Relaxed structures: amorphous La65Hf35 oxynitride with 9% N

A learned potential made each cell by melting and quenching, and DFT then relaxed it at 0 K.

A cell of the glass, with its volume free (Hf14La26N6O58), relaxed in r2SCAN+rVV10:
104
Lattice="11.8621 0 0 0 11.8621 0 0 0 11.8621" pbc="T T T"
O 3.887 1.33 0.097
Hf 0.631 7.509 0.053
O 6.862 3.634 0.404
La 11.408 4.285 0.416
La 4.282 8.351 0.642
N 10.773 8.371 0.663
Hf 2.737 5.226 0.842
O 9.375 2.965 0.896
La 8.324 7.543 0.852
O 9.359 0.073 1.018
O 4.993 10.584 1.329
O 1.906 8.623 1.372
La 5.793 1.92 1.51
O 4.041 3.832 1.568
O 9.725 5.7 1.594
N 0.977 6.008 1.7
La 2.312 1.868 1.828
La 0.116 10.344 1.995
O 11.774 2.425 2.175
O 3.712 6.576 2.209
Hf 9.778 1.555 2.405
O 1.961 11.582 2.455
La 8.01 4.46 2.601
O 6.937 6.581 2.555
O 7.764 1.199 2.877
Hf 1.988 7.369 3.067
O 8.729 8.445 3.23
O 4.325 1.24 3.348
La 8.3 10.731 3.305
La 10.613 6.831 3.393
O 6.217 3.394 3.482
La 3.882 10.827 3.458
N 10.453 11.84 3.578
O 9.757 3.08 3.834
O 0.336 8.428 3.769
La 4.249 4.504 3.857
O 2.066 3.158 3.981
Hf 0.036 3.314 4.033
O 2.885 8.878 4.259
Hf 7.338 7.39 4.44
O 5.86 9.082 4.399
O 8.721 5.905 4.597
O 2.435 6.134 4.642
O 11.554 5.085 4.783
La 6.288 1.628 5.03
O 5.889 6.099 5.204
Hf 11.27 0.198 5.441
O 7.579 11.398 5.355
O 1.358 11.585 5.504
O 0.081 2.196 5.645
La 4.153 7.486 5.662
O 4.504 3.167 5.835
La 2.718 1.687 5.934
La 1.153 9.256 6.039
O 10.937 10.124 6.032
La 9.263 4.136 6.138
O 7.748 8.606 6.227
Hf 6.255 10.065 6.181
N 4.698 11.663 6.35
La 1.391 5.149 6.649
O 7.26 2.724 6.848
O 10.229 0.689 7.113
O 1.345 7.346 7.345
La 5.842 4.783 7.392
O 3.59 5.809 7.355
N 4.863 8.912 7.416
La 9.243 10.336 7.544
O 11.074 4.439 7.605
O 8.243 5.377 7.657
O 1.884 2.924 7.85
Hf 4.142 10.682 8.144
O 6.938 10.778 8.154
O 2.221 10.193 8.358
La 11.425 2.198 8.509
La 6.499 1.369 8.639
La 3.138 7.443 8.95
La 10.003 5.953 9.13
O 5.592 6.498 9.07
O 9.502 8.38 9.209
La 6.737 8.453 9.315
O 4.36 0.49 9.381
O 5.346 3.38 9.385
O 1.195 0.921 9.732
O 9.824 11.158 9.728
La 3.024 2.507 9.912
O 8.336 1.688 10.042
O 4.856 9.716 10.095
O 10.363 3.621 10.211
O 0.55 8.804 10.224
Hf 1.309 10.826 10.207
O 8.213 5.405 10.706
Hf 10.417 9.413 10.742
O 11.788 6.042 10.77
Hf 8.517 3.418 11.035
La 5.698 5.326 11.005
N 3.273 6.463 11.208
Hf 8.483 11.718 11.165
Hf 4.627 11.402 11.327
O 6.531 0.297 11.357
O 8.388 9.701 11.431
O 2.757 10.581 11.405
O 6.273 7.565 11.564
O 11.707 10.901 11.582
O 1.82 3.582 11.813

A cell of the glass, with its volume free (Hf13La25N5O56), relaxed in r2SCAN+rVV10:
99
Lattice="11.5458 0 0 0 11.5458 0 0 0 11.5458" pbc="T T T"
O 7.971 7.373 0.131
O 11.457 0.699 0.533
O 0.835 3.576 0.504
O 7.711 10.097 0.578
Hf 7.898 2.716 1.031
Hf 10.915 2.391 1.241
La 2.922 9.731 1.383
O 2.525 0.487 1.549
O 5.177 6.019 1.514
La 6.116 8.285 1.527
O 3.656 3.162 1.736
La 9.639 6.514 1.8
N 5.313 10.848 1.75
Hf 4.389 1.232 1.881
Hf 7.13 0.03 1.986
O 9.163 1.375 2.046
La 2.278 5.166 2.011
La 10.133 10.476 2.083
O 8.437 4.372 2.162
N 6.437 1.978 2.448
O 2.618 7.544 2.433
Hf 6.593 5.098 2.611
O 0.761 10.053 2.592
O 7.442 6.819 2.926
O 0.043 5.81 2.999
O 0.069 2.575 3.133
O 9.892 8.411 3.051
O 7.85 10.703 3.605
La 1.328 0.486 3.694
La 0.647 8.01 3.776
O 5.572 8.739 3.797
O 3.675 0.982 3.881
O 3.12 5.175 4.204
O 6.221 4.602 4.435
O 10.427 0.149 4.526
La 4.338 3.21 4.491
La 8.232 1.454 4.603
La 4.023 7.262 4.614
O 2.741 9.504 4.617
La 10.9 4.232 4.703
La 7.802 8.421 4.881
La 4.752 10.735 5.211
O 6.013 1.419 5.581
O 9.096 6.448 5.666
O 11.376 9.083 5.737
O 9.019 3.259 5.778
O 1.746 7.24 6.01
O 6.085 6.982 6.081
O 1.189 11.28 6.078
O 0.814 3.672 6.208
Hf 10.603 10.954 6.334
Hf 1.795 9.266 6.485
O 6.494 9.832 6.587
La 7.343 5.037 6.652
O 8.686 0.513 6.753
N 3.973 3.278 6.79
O 9.162 9.472 6.93
O 3.703 9.218 7.17
O 3.876 0.442 7.331
Hf 5.311 1.878 7.346
La 2.4 5.219 7.315
La 10.492 7.267 7.285
La 1.774 1.759 7.353
O 11.06 0.795 7.853
Hf 7.759 10.658 7.916
La 9.325 2.502 8.033
La 5.553 7.932 8.085
O 9.371 4.879 8.181
N 6.933 2.819 8.414
O 0.897 9.347 8.364
O 3.786 6.498 8.696
O 0.611 6.111 8.758
O 6.147 0.269 8.979
O 6.614 6.047 9.005
O 1.367 3.399 9.174
La 3.379 10.496 9.218
O 1.903 0.622 9.425
O 9.644 7.677 9.361
O 6.993 9.37 9.451
O 9.143 10.757 9.49
O 4.316 3.371 9.963
La 11.415 11.161 9.972
Hf 5.996 2.29 10.204
La 8.501 5.435 10.173
Hf 0.626 4.802 10.37
La 0.629 7.875 10.358
La 4.693 5.509 10.524
Hf 8.725 8.962 10.561
O 1.865 9.707 10.928
Hf 6.056 10.88 10.883
La 2.557 2.129 11.048
O 4.792 9.287 11.019
N 4.6 0.852 11.08
O 2.163 5.798 11.132
O 10.749 5.95 11.29
O 9.579 3.141 11.398
O 6.704 3.875 11.385
O 7.282 1.081 11.467
O 10.494 9.266 11.533

A cell of the glass, with its volume free (Hf14La26N6O58), relaxed in r2SCAN+rVV10:
104
Lattice="11.7436 0 0 0 11.7436 0 0 0 11.7436" pbc="T T T"
O 6.652 3.302 0.133
La 10.884 8.412 0.059
La 4.805 1.56 0.249
O 0.735 3.414 0.217
La 7.337 10.309 0.15
O 9.477 0.846 0.48
N 1.299 9.393 0.568
O 3.383 3.422 0.688
N 0.423 0.424 1.217
O 6.672 8.207 1.192
O 6.646 0.554 1.284
Hf 1.751 1.979 1.261
O 9.336 9.846 1.364
O 1.904 5.918 1.459
La 8.441 2.56 1.56
La 11.43 5.061 1.745
O 4.097 9.8 1.771
N 5.026 5.671 1.977
Hf 10.333 11.483 2.01
O 10.618 7.232 2.117
Hf 3.265 4.738 2.196
O 3.252 1.058 2.348
La 2.067 10.546 2.601
La 8.496 7.996 2.733
O 1.538 3.221 2.922
La 4.958 7.874 2.872
O 9.177 0.54 3.443
O 10.352 3.389 3.374
O 11.198 10.223 3.42
La 6.394 0.166 3.556
O 7.505 2.917 3.557
O 6.989 6.766 3.891
O 0.392 5.542 4.134
O 7.257 9.719 4.074
O 3.664 4.485 4.156
La 6.047 4.625 4.237
La 0.104 8.045 4.234
O 2.312 8.802 4.204
Hf 0.237 3.587 4.558
La 3.115 2.075 4.677
O 5.385 2.301 4.793
O 4.548 11.636 5.05
O 9.48 7.966 5.123
O 0.56 1.429 5.186
O 4.65 7.506 5.211
La 8.943 2.432 5.26
La 9.43 10.516 5.291
O 7.452 0.535 5.71
O 8.094 4.646 5.848
La 2.675 6.047 5.836
La 6.946 8.08 5.819
O 1.817 3.816 5.898
La 3.681 9.681 6.048
O 10.958 3.805 6.354
O 11.5 9.957 6.361
Hf 5.701 1.208 6.454
O 0.451 7.042 6.451
La 10.123 6.077 6.594
Hf 0.33 0.319 6.825
O 5.179 5.039 6.837
O 10.019 0.231 7.045
O 3.879 2.112 7.06
O 2.032 10.99 7.119
O 5.456 8.959 7.439
O 6.622 2.715 7.558
Hf 7.157 4.767 7.601
O 2.833 7.857 7.573
Hf 0.928 3.559 7.748
O 7.523 6.776 7.734
O 5.113 11.516 7.746
O 8.172 9.681 7.889
La 0.766 8.86 8.065
N 0.922 1.656 8.3
Hf 4.422 3.624 8.295
N 2.655 4.562 8.532
La 4.736 6.99 8.533
O 8.702 4.372 8.817
O 10.192 7.09 8.783
Hf 6.203 10.269 8.845
La 3.134 0.507 8.893
Hf 9.432 11.199 8.943
O 9.445 1.447 9.291
O 11.562 4.274 9.282
O 5.879 4.807 9.338
Hf 8.361 7.936 9.297
O 4.785 2.205 9.723
O 7.507 11.595 9.714
La 7.45 2.383 9.835
O 2.374 10.113 9.801
N 11.302 10.888 9.793
O 6.408 8.433 9.887
Hf 9.995 5.29 10.175
O 9.079 9.458 10.37
O 5.091 10.769 10.509
La 11.157 1.985 10.573
O 3.963 6.702 10.733
La 1.943 5.162 10.79
O 8.486 6.585 10.835
Hf 1.083 11.012 11.138
O 2.428 0.922 11.23
O 11.512 6.214 11.244
La 3.703 9.012 11.388
O 9.693 3.905 11.594
La 6.145 5.753 11.666

A cell of the glass, with its volume free (Hf14La26N6O58), relaxed in r2SCAN+rVV10:
104
Lattice="11.738 0 0 0 11.738 0 0 0 11.738" pbc="T T T"
La 8.68 5.787 0.058
O 3.178 11.567 0.224
Hf 1.55 1.092 0.322
O 5.536 1.801 0.283
O 9.384 3.08 0.257
O 10.13 9.99 0.526
O 7.914 0.471 0.596
O 4.604 8.929 0.705
Hf 0.688 6.747 0.754
N 10.936 5.32 0.917
La 5.413 11.229 0.914
La 4.483 3.688 0.991
O 5.101 6.206 1.208
O 0.807 2.824 1.312
La 10.189 0.559 1.497
Hf 6.32 7.896 1.526
O 7.231 9.701 1.745
La 2.1 9.754 1.689
O 0.905 0.057 1.969
O 8.072 6.961 1.996
O 0.188 8.401 2.209
O 3.386 1.869 2.324
N 2.01 6.502 2.287
La 9.657 8.744 2.628
O 5.214 3.653 3.239
La 10.597 4.299 3.197
O 5.074 11.385 3.241
O 10.76 1.93 3.304
O 9.588 11.031 3.339
La 4.033 6.02 3.438
O 5.648 7.927 3.46
La 1.407 1.827 3.607
O 10.871 6.517 3.914
O 2.48 9.071 3.906
Hf 4.587 1.696 3.976
Hf 1.034 7.418 3.971
O 0.843 4.005 4.125
La 7.42 11.099 4.073
Hf 4.12 10.079 4.629
O 6.469 1.616 4.77
La 6.967 4.124 4.869
O 8.657 8.629 4.967
N 3.189 0.08 5.119
O 2.396 6.419 5.217
Hf 6.826 7.645 5.196
O 3.499 2.777 5.304
O 9.248 3.4 5.253
O 8.218 6.106 5.281
O 5.448 6.029 5.358
O 6.035 9.772 5.383
La 10.291 1.225 5.483
N 11.633 8.394 5.635
Hf 10.085 7.056 5.728
O 8.431 11.585 6.142
La 1.543 4.336 6.228
O 1.008 1.929 6.274
O 3.683 9.125 6.385
La 1.35 9.917 6.557
Hf 2.976 1.336 6.776
O 11.16 5.539 6.752
O 11.295 11.32 6.905
O 7.047 3.755 7.147
O 6.406 7.764 7.139
La 4.033 6.926 7.188
La 7.199 1.434 7.304
La 9.518 9.854 7.341
O 4.91 0.801 7.545
La 9.405 4.212 7.577
O 9.379 7.444 7.727
O 9.799 1.993 7.771
La 5.517 10.029 7.866
O 2.977 2.992 8.154
O 2.202 5.689 8.238
O 2.248 0.049 8.258
O 0.599 9.033 8.823
N 7.597 9.542 8.772
La 11.615 0.911 8.857
La 0.085 6.77 8.857
Hf 7.515 7.483 8.918
O 3.812 8.435 9.007
La 6.18 4.41 9.285
O 5.662 6.608 9.276
O 8.31 5.535 9.39
N 6.936 2.06 9.601
O 0.145 3.932 9.638
O 10.131 10.657 9.581
Hf 2.265 4.17 9.68
La 4.5 1.402 9.819
La 2.799 10.169 9.978
O 5.198 10.986 10.109
O 4.099 4.564 10.466
Hf 11.384 9.534 10.71
O 10.846 7.55 10.846
O 2.499 2.453 10.86
La 8.091 10.198 10.93
O 0.872 11.146 10.901
O 1.688 5.775 10.968
La 3.943 7.011 10.991
O 7.427 7.824 11.085
O 11.429 1.525 11.17
Hf 7.485 2.284 11.489
O 1.582 8.54 11.496
Hf 11.334 3.565 11.62
O 6.798 4.186 11.677

A cell of the glass, with its volume free (Hf13La25N5O56), relaxed in r2SCAN+rVV10:
99
Lattice="11.6203 0 0 0 11.6203 0 0 0 11.6203" pbc="T T T"
O 8.6 1.49 0.061
O 8.988 10.517 0.096
O 0.222 3.723 0.527
O 0.073 7.053 1.044
La 9.933 5.318 1.056
N 6.256 1.567 1.245
La 2.941 7.948 1.21
La 4.351 0.262 1.347
O 2.268 1.556 1.308
Hf 7.826 0.048 1.446
O 2.558 10.238 1.383
O 6.22 10.468 1.407
La 2.461 3.909 1.54
La 10.443 9.161 1.588
O 11.503 11.205 1.658
La 10.879 1.903 1.94
O 6.195 5.969 2.109
La 6.784 8.423 2.156
La 6.511 3.454 2.379
O 8.783 4.09 2.572
O 8.522 9.981 2.708
O 9.352 7.049 2.799
O 2.618 6.19 2.908
O 8.674 1.123 2.981
O 0.587 4.011 3.076
O 4.521 8.492 3.109
O 4.254 3.732 3.247
La 1.511 11.155 3.316
La 0.359 6.457 3.463
N 0.032 9.001 3.766
O 3.928 0.247 3.879
O 0.482 1.497 3.94
La 4.723 6.231 3.88
La 8.385 5.678 4.353
O 6.891 8.072 4.545
O 6.542 2.702 4.748
Hf 8.129 1.564 4.844
Hf 0.232 3.242 4.888
O 10.656 5.073 4.932
La 4.021 2.228 4.952
La 8.945 9.355 4.972
La 4.551 9.83 5.033
O 9.825 2.629 5.204
O 7.293 11.431 5.372
Hf 0.661 8.913 5.647
O 2.192 10.194 5.635
O 2.105 3.637 5.671
O 6.168 5.433 5.804
N 0.833 6.902 5.956
O 9.169 7.147 6.08
O 4.236 7.738 6.098
O 0.193 1.89 6.73
La 2.862 5.992 6.651
N 10.804 9.771 6.716
Hf 10.764 6.051 6.763
O 8.209 1.716 6.987
La 6.528 7.477 6.99
O 2.987 1.336 7.102
O 7.759 9.552 7.141
Hf 9.971 2.794 7.288
La 6.479 3.748 7.426
O 0.035 4.224 7.378
O 9.02 4.617 7.38
Hf 7.092 11.493 7.445
O 5.199 10.548 7.614
Hf 1.812 2.964 7.735
La 0.726 11.424 7.661
O 3.682 3.932 7.918
O 5.803 1.462 8.105
Hf 4.06 0.366 8.526
La 9.489 9.029 8.605
O 2.377 6.595 8.744
O 10.545 6.846 8.66
O 7.768 7.204 8.88
O 2.61 10.63 8.909
O 4.917 6.273 9.016
O 10.157 2.001 9.104
O 8.199 11.419 9.088
O 1.367 1.629 9.248
Hf 8.814 5.512 9.363
La 3.689 8.508 9.41
N 7.24 4.235 9.546
O 1.622 4.108 9.579
O 11.097 10.653 9.67
Hf 3.542 4.931 9.775
O 10.416 4.622 10.238
Hf 0.027 2.984 10.3
Hf 9.655 0.33 10.404
La 0.682 6.53 10.357
O 4.383 0.656 10.462
La 6.419 2.154 10.563
O 1.877 8.592 10.752
O 4.784 4 11.066
La 6.181 6.135 11.058
La 1.452 11.298 11.183
O 11.291 1.27 11.32
O 8.497 6.343 11.282
O 4.855 8.055 11.414
O 2.729 5.787 11.452

A cell of the glass, with its volume free (Hf14La24N6O55), relaxed in r2SCAN+rVV10:
99
Lattice="11.4919 0 0 0 11.4919 0 0 0 11.4919" pbc="T T T"
O 4.285 4.511 0.066
La 3.401 1.578 0.182
N 2.112 6.47 0.313
O 7.453 5.181 0.542
O 11.158 8.468 0.556
O 10.169 1.296 0.666
Hf 6.021 3.753 0.838
O 2.61 9.411 0.882
La 5.321 9.55 0.949
O 5.355 7.18 1.014
O 8.389 7.879 1.24
La 1.329 4.348 1.552
La 0.313 11.201 1.577
O 9.589 10.079 1.709
N 7.564 2.248 1.767
Hf 1.634 7.909 1.758
O 4.347 0.028 1.913
O 1.755 1.895 1.873
O 10.459 4.033 1.879
O 4.797 2.572 2.035
Hf 7.064 6.576 2.042
O 6.894 10.699 2.234
Hf 9.558 2.33 2.319
O 0.014 6.58 2.414
Hf 10.084 8.072 2.446
Hf 6.054 0.977 2.466
O 6.044 4.901 2.687
O 0.399 9.22 2.889
O 8.726 6.448 3.334
O 10.504 0.85 3.379
O 2.825 7.801 3.372
O 6.084 7.752 3.574
La 3.104 1.619 3.746
La 8.641 10.791 3.808
O 1.445 4.118 4.028
La 4.27 6.026 3.953
La 10.582 5.157 4.134
O 9.258 3.153 4.309
O 9.609 8.785 4.324
O 6.178 1.136 4.425
La 6.769 3.548 4.51
O 4.17 3.6 4.69
O 2.914 10.987 4.704
La 4.625 9.508 5.013
La 0.9 8.909 5.077
O 0.37 6.718 5.322
O 6.36 5.624 5.429
La 7.705 7.603 5.354
O 6.912 10.094 5.492
La 11.062 1.656 5.608
O 8.838 0.514 5.894
O 1.963 1.92 5.855
Hf 2.511 3.989 5.877
O 3.332 5.867 6.062
O 0.145 10.889 6.219
Hf 6.861 0.529 6.4
O 2.845 8.978 6.402
O 9.418 5.878 6.522
O 6.721 2.592 6.873
O 0.71 4.273 6.975
O 4.93 11.432 7.017
Hf 11.435 6.171 7.145
La 2.358 11.311 7.066
O 5.118 7.942 7.25
La 5.37 5.371 7.489
O 3.688 3.629 7.583
O 10.642 8.064 7.738
O 7.964 8.551 7.7
La 9.733 10.513 7.703
O 10.605 1.517 7.883
La 8.876 3.47 7.858
Hf 3.21 7.889 8.131
O 7.44 0.176 8.342
O 1.519 6.709 8.311
Hf 8.857 6.927 8.408
O 7.538 5.439 8.584
La 4.831 1.826 8.689
N 1.875 9.5 8.791
La 6.004 9.673 8.779
O 10.482 5.587 8.978
La 2.038 4.433 9.23
O 3.854 5.987 9.153
O 2.511 2.171 9.52
La 0.271 8.015 9.886
N 9.097 2.937 9.987
La 11.452 1.637 10.06
N 4.194 8.441 10.063
O 9.978 10.6 10.066
N 4.405 11.362 10.11
O 9.258 7.63 10.23
Hf 2.866 10.093 10.432
La 7.99 1.09 10.824
O 5.952 2.384 10.77
O 7.216 9.969 10.915
O 0.502 3.802 10.95
O 1.485 0.072 11.092
La 9.642 4.863 11.122
Hf 4.009 6.551 11.111
Hf 9.044 9.31 11.361
